Relaxed crystal structures

LaY3Se4 (P63/mmc), relaxed in r2SCAN+rVV10:
{"group": "P6_3/mmc", "cell": {"a": 4.081, "c": 27.47}, "sites": [["La", "2c", "1/3", "2/3", 0.25], ["Y", "2a", 0, 0, 0], ["Y", "4f", "1/3", "2/3", 0.6201], ["Se", "4e", 0, 0, 0.1793], ["Se", "4f", "1/3", "2/3", 0.06]]}

Sr4LaAsSe4 (I4/m), relaxed in r2SCAN+rVV10:
{"group": "I4/m", "cell": {"a": 9.873, "c": 6.204}, "sites": [["La", "2a", 0, 0, 0], ["As", "2b", 0, 0, 0.5], ["Sr", "8h", 0.2034, 0.4026, 0], ["Se", "8h", 0.2957, 0.0959, 0]]}

Ba4LaSbSe4 (I4/m), relaxed in r2SCAN+rVV10:
{"group": "I4/m", "cell": {"a": 10.457, "c": 6.563}, "sites": [["La", "2a", 0, 0, 0], ["Sb", "2b", 0, 0, 0.5], ["Ba", "8h", 0.1949, 0.399, 0], ["Se", "8h", 0.2846, 0.0955, 0]]}

Ba4LaSbSe4 (I4/m), relaxed in r2SCANh:
{"group": "I4/m", "cell": {"a": 10.514, "c": 6.597}, "sites": [["La", "2a", 0, 0, 0], ["Sb", "2b", 0, 0, 0.5], ["Ba", "8h", 0.1956, 0.3984, 0], ["Se", "8h", 0.2841, 0.0947, 0]]}

Ca4LaAsSe4 (I4/m), relaxed in r2SCAN+rVV10:
{"group": "I4/m", "cell": {"a": 9.456, "c": 5.979}, "sites": [["La", "2a", 0, 0, 0], ["As", "2b", 0, 0, 0.5], ["Ca", "8h", 0.2038, 0.4011, 0], ["Se", "8h", 0.3041, 0.099, 0]]}

Sr3LaAsSe3 (I-43m), relaxed in r2SCAN+rVV10:
{"group": "I-43m", "cell": {"a": 12.462}, "sites": [["La", "8c", 0.1216, 0.1216, 0.1216], ["As", "8c", 0.8794, 0.8794, 0.8794], ["Se", "24g", 0.1251, 0.1251, 0.3731], ["Sr", "24g", 0.8751, 0.8751, 0.6272]]}

Ca3LaAsSe3 (I-43m), relaxed in r2SCAN+rVV10:
{"group": "I-43m", "cell": {"a": 11.987}, "sites": [["La", "8c", 0.1245, 0.1245, 0.1245], ["As", "8c", 0.8742, 0.8742, 0.8742], ["Se", "24g", 0.1254, 0.1254, 0.3797], ["Ca", "24g", 0.8755, 0.8755, 0.6265]]}

Sr4LaAsSe4 (I4/mmm), relaxed in r2SCAN+rVV10:
{"group": "I4/mmm", "cell": {"a": 4.396, "c": 31.207}, "sites": [["La", "2a", 0, 0, 0], ["As", "2b", 0, 0, 0.5], ["Se", "4e", 0, 0, 0.0995], ["Sr", "4e", 0, 0, 0.1999], ["Se", "4e", 0, 0, 0.3], ["Sr", "4e", 0, 0, 0.4002]]}

Sr4LaAsSe4 (P42/m), relaxed in r2SCAN+rVV10:
{"group": "P4_2/m", "cell": {"a": 13.944, "c": 6.219}, "sites": [["La", "4j", 0.1466, 0.0489, 0], ["As", "4j", 0.9516, 0.1452, 0], ["Se", "4j", 0.3484, 0.9517, 0], ["Sr", "4j", 0.0487, 0.3484, 0], ["Se", "4j", 0.2503, 0.2474, 0], ["Sr", "4j", 0.7523, 0.2501, 0], ["Sr", "4j", 0.4517, 0.1501, 0], ["Se", "4j", 0.8497, 0.4521, 0], ["Sr", "4j", 0.3501, 0.4491, 0], ["Se", "4j", 0.551, 0.3501, 0]]}
